Relaxed structures from a DFT study of a Si dangling bond (backed by two Si and one O) near the interface of HfO2/SiO2 on Si(001) (model 2)

They can include metastable forms and reference structures, such as a clean host or a free molecule. Learned potentials proposed many of the starting structures, and made any amorphous part.

A periodic cell (H7Hf66O260Si244, net moment 1 μB), relaxed in HSE06:
577
Lattice="10.8885 10.8885 0 -10.8885 10.8885 0 -0.2638 -0.329 39.0348" pbc="T T T"
O -2.935 7.978 0.215
O 7.959 7.974 0.212
O 2.741 8.072 0.313
O 2.734 18.956 0.284
O -8.215 13.46 0.373
O 2.671 13.465 0.371
Si 1.647 6.891 0.623
Si -1.87 9.17 0.572
Si 9.02 9.169 0.571
Si 1.648 17.781 0.617
Si -1.916 3.433 0.747
Si -4.052 6.877 0.685
Si 6.842 6.874 0.683
Si -9.307 12.309 0.743
Si 1.58 12.315 0.741
Si -3.53 12.509 0.658
Si 7.358 12.509 0.657
Si -1.916 14.321 0.747
Si -7.047 9.184 0.755
Si 3.85 9.191 0.785
Si -7.136 14.596 0.816
Si 3.752 14.598 0.816
Si -0.118 8.02 1.756
Si -0.115 18.908 1.754
Si -2.864 5.235 1.923
Si -5.421 13.4 1.872
Si 5.468 13.401 1.87
Si -2.863 16.122 1.924
Si -0.114 2.524 1.971
Si -0.115 13.414 1.972
Si 2.619 5.304 2.083
Si -5.524 8.025 2.092
Si 5.377 8.016 2.099
Si -8.219 10.722 2.052
Si 2.661 10.733 2.059
Si -2.799 10.751 2.056
Si 8.09 10.751 2.053
Si 2.618 16.196 2.081
Si -1.428 6.629 3.209
Si -1.426 17.518 3.208
Si 1.209 9.337 3.272
Si -6.794 12.082 3.319
Si 4.097 12.085 3.319
Si -4.195 14.801 3.331
Si 6.692 14.802 3.33
Si 1.214 20.225 3.271
Si 1.206 3.934 3.352
Si 4.021 6.617 3.416
Si -4.193 9.425 3.407
Si 6.699 9.428 3.407
Si -1.369 12.028 3.396
Si 9.52 12.028 3.395
Si 1.207 14.825 3.35
Si 4.021 17.512 3.413
Si -2.777 7.993 4.635
Si -8.223 13.453 4.639
Si 2.665 13.455 4.638
Si -2.775 18.881 4.634
Si -0.129 5.306 4.685
Si 2.601 8.007 4.663
Si -0.053 10.67 4.739
Si -2.793 13.436 4.665
Si 8.096 13.436 4.663
Si -5.525 16.128 4.739
Si 5.362 16.133 4.736
Si -0.129 16.194 4.685
Si 2.6 18.894 4.667
Si -0.049 21.558 4.736
Si -5.543 10.745 4.77
Si 5.346 10.746 4.769
Si -1.462 3.92 6.039
Si -4.143 6.636 6.021
Si 1.263 6.642 6.033
Si -9.562 12.072 6.02
Si 1.326 12.072 6.019
Si -1.463 14.808 6.04
Si -4.142 17.523 6.02
Si 1.262 17.529 6.035
Si -1.445 9.329 6.062
Si -6.93 9.355 6.054
Si 3.958 9.356 6.052
Si -4.148 12.104 6.065
Si 6.741 12.104 6.063
Si -6.903 14.789 6.073
Si 3.986 14.792 6.07
Si -1.442 20.217 6.06
Si -0.061 2.547 7.36
Si -2.811 5.28 7.404
Si 2.623 5.286 7.401
Si -5.537 7.982 7.375
Si -0.08 7.98 7.418
Si 5.352 7.982 7.374
Si -8.255 10.721 7.425
Si -2.808 10.715 7.404
Si 2.634 10.721 7.424
Si 8.082 10.715 7.401
Si -0.061 13.435 7.361
Si -5.51 13.45 7.425
Si 5.379 13.452 7.422
Si -2.811 16.168 7.404
Si 2.623 16.174 7.402
Si -0.08 18.868 7.419
Si 1.272 3.913 8.744
Si -4.176 9.335 8.739
Si 6.714 9.335 8.737
Si -1.43 12.087 8.733
Si 4.019 12.074 8.75
Si 9.459 12.087 8.733
Si 1.272 14.801 8.745
Si -1.448 6.624 8.762
Si 3.992 6.64 8.765
Si 1.269 9.351 8.774
Si -6.87 12.072 8.752
Si -4.157 14.825 8.786
Si 6.731 14.825 8.785
Si -1.449 17.512 8.763
Si 3.992 17.528 8.766
Si 1.268 20.239 8.775
Si -0.104 5.254 10.11
Si -2.814 7.982 10.113
Si 2.64 8.007 10.146
Si -5.525 10.696 10.093
Si -0.13 10.69 10.104
Si 5.364 10.697 10.091
Si -8.226 13.451 10.08
Si -2.748 13.474 10.119
Si 2.663 13.45 10.08
Si 8.141 13.474 10.118
Si -0.104 16.143 10.11
Si -5.535 16.176 10.135
Si 5.353 16.176 10.136
Si -2.814 18.871 10.112
Si 2.639 18.895 10.147
Si -0.131 21.579 10.104
Si -9.623 12.075 11.358
Si -4.124 12.061 11.38
Si 1.266 12.075 11.358
Si 6.764 12.062 11.379
Si -4.16 6.639 11.494
Si 1.231 6.623 11.452
Si -1.491 9.34 11.504
Si -6.868 9.373 11.504
Si 4.021 9.374 11.502
Si -6.874 14.787 11.48
Si 4.015 14.787 11.48
Si -4.16 17.527 11.494
Si 1.23 17.511 11.453
Si -1.491 20.228 11.504
Si -1.414 3.94 11.557
Si -1.414 14.829 11.557
Si 0.024 2.514 12.806
Si 2.603 5.272 12.783
Si -2.856 10.745 12.834
Si 8.032 10.745 12.834
Si -8.304 10.774 12.754
Si 2.585 10.774 12.753
Si -5.441 13.384 12.754
Si 0.024 13.402 12.806
Si 5.448 13.384 12.754
Si 2.603 16.16 12.784
Si -2.839 5.296 12.919
Si -0.147 7.944 12.851
Si -5.468 8.032 12.867
Si 5.42 8.033 12.866
Si -2.839 16.185 12.919
Si -0.147 18.833 12.852
Si -1.397 1.182 14.108
Si 4.002 6.624 14.088
Si 1.261 9.361 14.081
Si -6.917 12.138 14.075
Si -1.396 12.07 14.108
Si 3.972 12.138 14.075
Si 4.003 17.512 14.089
Si 1.26 20.249 14.082
Si 1.38 3.844 14.222
Si -4.156 14.701 14.228
Si 1.38 14.732 14.222
Si 6.733 14.701 14.228
Si -1.542 6.69 14.347
Si -4.224 9.48 14.309
Si 6.664 9.48 14.309
Si -1.542 17.579 14.347
Si -5.927 15.781 15.303
Si 4.962 15.781 15.303
Si -0.345 4.93 15.367
Si -8.083 8.171 15.36
Si 2.805 8.171 15.36
Si -0.237 10.536 15.427
Si -7.494 13.999 15.411
Si 3.395 13.998 15.411
Si -0.345 15.818 15.367
Si -0.238 21.425 15.427
Si -2.505 2.662 15.535
Si -6.013 10.54 15.527
Si 4.876 10.54 15.527
Si -2.505 13.551 15.535
Si -2.605 8.462 15.684
Si 8.283 8.462 15.684
O -1.46 3.861 15.893
O -7.017 9.297 15.886
O 3.872 9.297 15.886
O -1.46 14.75 15.892
O -1.354 9.466 15.996
O -1.356 20.355 15.997
O 2.08 7.478 16.639
H -10.477 11.171 16.607
H 0.413 11.17 16.607
O 2.081 18.366 16.639
H 5.267 5.244 16.719
O 0.444 5.35 16.705
H 5.268 16.131 16.719
O 0.444 16.239 16.706
O -2.834 12.787 16.936
O 8.055 12.787 16.936
O -5.832 11.287 16.974
O 5.056 11.287 16.974
O -7.094 13.593 16.98
O 3.795 13.592 16.98
O -3.32 8.324 17.17
O 7.568 8.324 17.17
Si 1.185 6.483 17.52
Si 1.185 17.371 17.52
Si -6.24 12.567 17.894
Si 4.649 12.567 17.894
O 0.017 7.355 18.208
O 0.018 18.243 18.208
Si -3.279 12.346 18.432
Si 7.61 12.346 18.432
O 2.131 5.637 18.532
O -3.311 10.709 18.496
O 7.577 10.709 18.495
O 2.131 16.525 18.532
Si -3.312 9.098 18.601
Si 7.576 9.098 18.601
O -4.804 12.947 18.585
O 6.085 12.947 18.585
O -6.986 7.42 19.073
O 3.902 7.42 19.073
O -7.296 12.372 19.136
O 3.592 12.372 19.136
O -2.006 8.594 19.426
O -6.75 9.952 19.391
O 4.139 9.952 19.391
O -2.006 19.483 19.426
O -2.243 2.025 19.545
O -4.571 8.544 19.491
O 6.317 8.543 19.491
O -2.243 12.914 19.545
Si -0.549 7.898 19.604
Si -0.549 18.787 19.604
Si 3.07 6.184 19.71
Si 3.07 17.071 19.71
Si -6.143 8.542 19.868
Si 4.745 8.542 19.868
Si -7.262 11.212 20.23
Si 3.627 11.213 20.23
O 4.168 5.159 20.261
O 0.564 8.778 20.303
O 4.168 16.047 20.262
O 0.564 19.666 20.303
O -0.423 3.796 20.574
O -0.93 6.596 20.559
O -0.423 14.684 20.574
O -0.93 17.485 20.559
Si -1.244 2.392 20.805
O -4.117 5.797 20.773
Si -1.244 13.281 20.805
O -4.116 16.685 20.773
O 2.018 6.572 20.909
O -8.67 10.774 20.949
O 2.218 10.774 20.949
O 2.018 17.46 20.909
O -0.16 1.148 20.995
O -0.16 12.037 20.995
Si -5.478 15.998 21.293
Si 5.41 15.998 21.293
O -6.648 8.372 21.418
O 4.24 8.372 21.418
O -6.307 11.559 21.47
O 4.581 11.559 21.47
Hf -2.634 6.71 21.688
Hf 1.952 8.51 21.724
O -5.319 14.451 21.682
O 5.569 14.451 21.683
Hf -2.634 17.599 21.688
Hf 1.952 19.398 21.724
Hf 0.238 5.24 21.824
O -3.904 10.472 21.75
O 6.984 10.472 21.751
Hf 0.238 16.129 21.824
Si -9.878 11.435 21.922
Si 1.01 11.435 21.922
O -2.112 2.439 22.181
O -2.112 13.328 22.181
O -1.797 8.653 22.262
O -1.797 19.542 22.262
Si -5.214 11.099 22.523
Si 5.674 11.099 22.524
O -4.076 7.948 22.637
O 6.812 7.948 22.637
Si -3.208 9.349 22.697
Si 7.681 9.349 22.697
O -10.212 10.021 22.698
O 0.676 10.021 22.698
O -1.697 5.447 22.793
O -5.814 5.751 22.804
O 5.074 5.751 22.803
O -1.697 16.335 22.793
O -9.235 12.477 22.928
O 1.653 12.477 22.928
O 0.571 7.363 22.979
O 0.571 18.251 22.979
O -0.01 3.724 23.077
O 2.026 5.025 23.132
O -0.009 14.612 23.077
O 2.027 15.913 23.132
O -7.972 8.183 23.524
O 2.916 8.184 23.524
O -4.837 12.37 23.469
O 6.051 12.37 23.469
Hf -5.971 7.723 23.632
Hf 4.917 7.723 23.632
Hf -5.485 14.422 23.619
Hf 5.404 14.423 23.619
O -5.528 9.968 23.669
O 5.361 9.968 23.669
Hf -1.776 3.324 23.923
Hf -1.776 14.213 23.922
Hf -0.507 8.857 24.04
Hf -0.507 19.745 24.04
Hf 1.613 3.194 24.129
O -2.817 10.019 24.116
O 8.071 10.018 24.116
Hf 1.613 14.083 24.129
O -3.691 3.981 24.275
O -7.21 13.706 24.322
O 3.679 13.706 24.323
O -3.691 14.87 24.275
Hf 1.96 6.563 24.474
Hf 1.96 17.451 24.474
O -1.929 7.718 24.979
O -1.929 18.607 24.979
O -0.131 2.413 25.212
O 3.817 6.555 25.186
Hf -4.21 11.284 25.238
Hf 6.679 11.284 25.238
O -0.131 13.302 25.212
O 3.817 17.444 25.186
O -4.745 7.517 25.285
O 6.143 7.517 25.285
O -2.621 12.746 25.268
O 8.267 12.746 25.268
O 0.653 5.227 25.367
O 0.057 10.246 25.435
O 0.653 16.116 25.367
O 0.057 21.134 25.435
O 0.658 7.826 25.614
O 0.658 18.714 25.614
O -1.793 4.483 25.909
O -5.667 15.267 25.861
O 5.221 15.267 25.861
O -1.793 15.372 25.909
O 2.043 3.334 26.148
Hf -0.913 6.339 26.13
O -5.061 12.857 26.139
O 5.827 12.857 26.139
O 2.043 14.223 26.148
Hf -0.913 17.227 26.13
Hf -1.081 0.834 26.297
Hf -1.081 11.723 26.297
Hf -3.714 3.604 26.398
Hf -3.371 8.563 26.427
Hf 7.518 8.563 26.427
O -5.18 10.045 26.45
O 5.708 10.045 26.45
Hf -6.963 13.642 26.422
Hf 3.925 13.642 26.422
Hf -3.714 14.492 26.398
O -2.676 10.493 26.558
O 8.212 10.493 26.558
Hf -5.716 6.298 26.767
Hf 5.173 6.298 26.766
Hf 0.223 3.706 27.028
Hf 0.223 14.595 27.028
O -7.795 8.802 27.233
O 3.094 8.802 27.233
Hf -9.693 9.42 27.172
Hf 1.196 9.421 27.172
O -7.54 11.873 27.273
O 3.349 11.873 27.273
O -4.045 5.231 27.535
O -1.911 7.562 27.479
O -4.045 16.119 27.534
O -1.911 18.451 27.479
O -1.151 2.322 27.688
O -1.151 13.211 27.688
O -4.596 7.774 27.831
O 6.293 7.774 27.831
O 0.072 0.06 27.891
O -0.196 5.536 27.87
O 0.071 10.948 27.891
O -0.196 16.425 27.871
Hf -6.399 10.133 28.138
Hf 4.489 10.133 28.138
O 3.834 6.213 28.262
O -3.653 13.687 28.306
O 7.236 13.687 28.307
O -7.015 14.4 28.328
O 3.874 14.4 28.329
O 3.834 17.102 28.262
O 1.114 2.724 28.539
O 0.748 7.995 28.479
O 1.114 13.612 28.539
O 0.748 18.884 28.479
O -4.424 10.127 29.08
O 6.464 10.127 29.08
O -8.57 10.028 29.214
O 2.319 10.029 29.213
Hf -7.987 12.793 29.182
Hf 2.901 12.793 29.183
Hf -0.965 7.113 29.302
Hf -8.167 7.73 29.286
Hf 2.722 7.729 29.286
Hf -0.965 18.001 29.302
O -6.278 11.732 29.44
O 4.61 11.733 29.44
Hf -0.37 1.378 29.456
Hf -3.72 4.493 29.525
Hf -0.371 12.266 29.456
Hf -3.72 15.381 29.525
O -6.42 8.617 29.638
O 4.468 8.617 29.638
Hf -4.28 12.163 29.58
Hf 6.609 12.163 29.581
O -2.27 11.657 29.662
O 8.618 11.657 29.662
O -2.017 5.442 29.766
O -2.017 16.33 29.766
Hf -4.471 8.14 29.864
Hf 6.417 8.14 29.864
Hf 4.135 4.796 30.018
O -4.95 6.038 29.992
O 5.939 6.037 29.992
Hf 4.135 15.684 30.018
O -2.336 8.429 30.078
O -2.336 19.317 30.077
O -5.236 14.094 30.266
O 5.653 14.094 30.267
O 2.721 6.053 30.537
O -9.375 12.141 30.498
O 1.513 12.141 30.498
O 2.722 16.942 30.537
O 2.9 3.285 30.816
O -0.383 10.488 30.817
O 10.506 10.489 30.818
O 2.9 14.174 30.817
O -0.389 2.843 31.047
O -0.163 6.427 31.011
O -0.39 13.731 31.047
O -0.163 17.316 31.011
O 1.808 8.229 31.106
O 1.808 19.118 31.107
Hf -9.253 10.198 31.202
Hf 1.635 10.198 31.202
Hf -2.362 10.315 31.262
Hf 8.526 10.315 31.262
O -3.039 3.795 31.368
O -3.04 14.683 31.368
O -3.885 11.996 31.518
O 7.003 11.995 31.518
Hf -1.19 4.708 31.583
Hf -1.191 15.596 31.583
O -4.104 9.175 31.679
O 6.785 9.175 31.679
Hf 1.386 2.728 32.029
Hf 1.385 13.616 32.03
O -7.513 10.386 32.087
O 3.376 10.388 32.085
O -5.932 15.651 32.143
O 4.957 15.651 32.143
Hf 1.547 6.528 32.267
Hf -4.75 13.769 32.321
Hf 6.139 13.769 32.322
Hf 1.547 17.417 32.268
O 0.798 4.58 32.494
O 0.797 15.468 32.493
O -5.536 7.445 32.645
O 5.352 7.445 32.645
O -9.742 11.649 32.928
O 1.144 11.646 32.926
O -6.217 12.524 32.872
O 4.672 12.525 32.874
Si -4.707 8.751 33.138
Si 6.181 8.751 33.138
Si -6.149 6.017 33.18
Si 4.739 6.017 33.18
O -2.034 10.343 33.236
O 8.855 10.343 33.235
O -1.876 5.36 33.298
Si -6.693 11.05 33.292
Si 4.196 11.05 33.292
O -1.879 16.249 33.298
O 3.172 6.226 33.38
O 3.172 17.114 33.38
O 0.576 7.59 33.616
O 0.576 18.478 33.617
O -5.56 9.977 33.751
O 5.328 9.977 33.75
O -3.492 8.44 34.17
O 7.397 8.44 34.17
O -4.333 14.215 34.187
O 6.558 14.216 34.187
O 1.597 2.632 34.407
Si -9.204 11.83 34.445
Si 1.682 11.827 34.444
O 1.594 13.519 34.404
O -5.277 5.765 34.504
O 5.611 5.764 34.504
Si -2.342 9.536 34.605
Si 8.547 9.536 34.605
O -7.716 11.259 34.575
O 3.17 11.258 34.574
Si -1.645 5.141 34.868
Si -1.647 16.029 34.867
O -0.692 3.817 35.031
O -0.694 14.705 35.028
Si 0.031 7.641 35.115
Si 0.029 18.528 35.116
Si -4.492 4.543 35.213
O -0.979 8.904 35.232
Si -4.494 15.43 35.213
O -0.979 19.792 35.232
O -0.863 6.365 35.542
O -0.866 17.252 35.541
Si 0.805 3.571 35.554
Si 0.803 14.459 35.551
O -3.012 4.971 35.698
O -10.117 11.295 35.651
O 0.769 11.294 35.65
O -3.014 15.857 35.698
O 1.63 4.907 35.795
O -2.984 10.393 35.84
O 7.906 10.395 35.839
O 1.628 15.795 35.791
O 1.323 7.544 36.128
O 1.321 18.431 36.131
O -5.405 15.146 36.515
O 5.486 15.148 36.515
Si 1.93 6.176 36.771
Si 1.926 17.061 36.772
O 0.737 2.663 36.886
O 0.735 13.551 36.883
Si 0.243 1.123 37.016
O 3.546 6.181 36.962
Si 0.241 12.011 37.014
O 3.543 17.067 36.961
O -1.354 1.067 37.116
O -1.357 11.955 37.114
Si -2.536 10.86 37.315
Si 8.354 10.86 37.315
Si 4.687 5.184 37.565
Si 4.687 16.074 37.564
O -3.759 11.562 38.139
O 7.131 11.565 38.138
O 1.151 5.9 38.18
O -1.903 9.637 38.194
O 8.986 9.637 38.194
O 1.145 16.777 38.179
O -10.018 11.341 38.336
O 0.867 11.343 38.336
H -1.805 3.491 38.397
O -5.127 6.06 38.397
O 5.765 6.055 38.398
H -1.805 14.379 38.398
O 3.95 4.113 38.497
O 3.954 15.001 38.497
H -6.684 9.449 38.581
